Relaxed surfaces of Ba3Te4In2 (P-3m1)

Miller indices refer to the conventional cell with roughly a = 4.9 Å, c = 17.2 Å. A slab's termination, or an adsorbate's site, needn't be the most stable one. Unless it was free, the lattice is the bulk crystal's, which may come from another functional.

A (0001) slab (3 Ba, 2 In and 4 Te atoms), relaxed in r2SCAN+rVV10:
9
Lattice="4.8517 0 0 -2.4258 4.2017 0 0 0 31.4262" pbc="T T F"
In 2.426 1.401 7.837
Te 0 0 9.502
Ba 0 2.801 11.577
Te 2.426 1.401 13.646
Ba 0 0 15.713
Te 0 2.801 17.78
Ba 2.426 1.401 19.849
Te 0 0 21.924
In 0 2.801 23.589

A (01-13) slab (12 Ba, 8 In and 16 Te atoms), relaxed in r2SCAN+rVV10:
36
Lattice="4.8517 0 0 -2.4258 21.4045 0 0 0 26.5041" pbc="T T F"
Te 0 0.032 7.978
Ba 2.426 2.542 8.073
Te 0 5.034 8.073
Te 2.426 16.442 8.053
Ba 0 18.952 8.065
In 2.426 7.131 8.242
Ba 0 13.991 8.273
Te 2.426 11.537 8.501
In 0 9.479 8.693
Ba 0 0.029 11.481
Te 2.426 2.524 11.518
Ba 0 5.03 11.486
Te 2.426 7.557 11.466
Te 0 18.929 11.502
In 2.426 11.78 11.558
Ba 2.426 16.453 11.553
Te 0 13.939 11.697
In 0 9.642 11.774
In 0 14.237 14.731
Te 0 9.94 14.807
In 2.426 12.099 14.946
Ba 2.426 2.445 15.023
Te 0 4.95 15.002
Ba 2.426 7.425 14.951
Te 2.426 16.322 15.038
Ba 0 18.849 15.018
Te 2.426 21.355 14.986
In 0 14.4 17.811
Te 2.426 12.342 18.003
Ba 0 9.888 18.231
In 2.426 16.747 18.262
Ba 0 4.927 18.439
Te 0 18.845 18.431
Ba 2.426 21.337 18.431
Te 2.426 2.442 18.527
Te 2.426 7.436 18.452

A (01-12) slab (9 Ba, 6 In and 12 Te atoms), relaxed in r2SCAN+rVV10:
27
Lattice="4.8517 0 0 0 19.2324 0 0 0 26.6094" pbc="T T F"
In 0 9.865 8.403
Te 2.426 11.914 8.576
Ba 0 14.357 8.79
Te 2.426 16.823 8.982
Ba 0 0.03 9.48
Te 2.426 2.498 9.843
Ba 0 4.929 10.359
Te 2.426 7.397 10.809
In 0 9.367 11.444
In 2.426 11.552 11.617
Te 0 13.681 12.148
Ba 2.426 16.163 12.435
Te 0 18.621 12.864
Ba 2.426 1.836 13.305
Te 0 4.283 13.745
Ba 2.426 6.741 14.174
Te 0 9.223 14.462
In 2.426 11.352 14.992
In 0 13.537 15.165
Te 2.426 15.507 15.8
Ba 0 17.975 16.25
Te 2.426 1.174 16.766
Ba 0 3.642 17.129
Te 2.426 6.081 17.627
Ba 0 8.547 17.819
Te 2.426 10.99 18.033
In 0 13.039 18.206
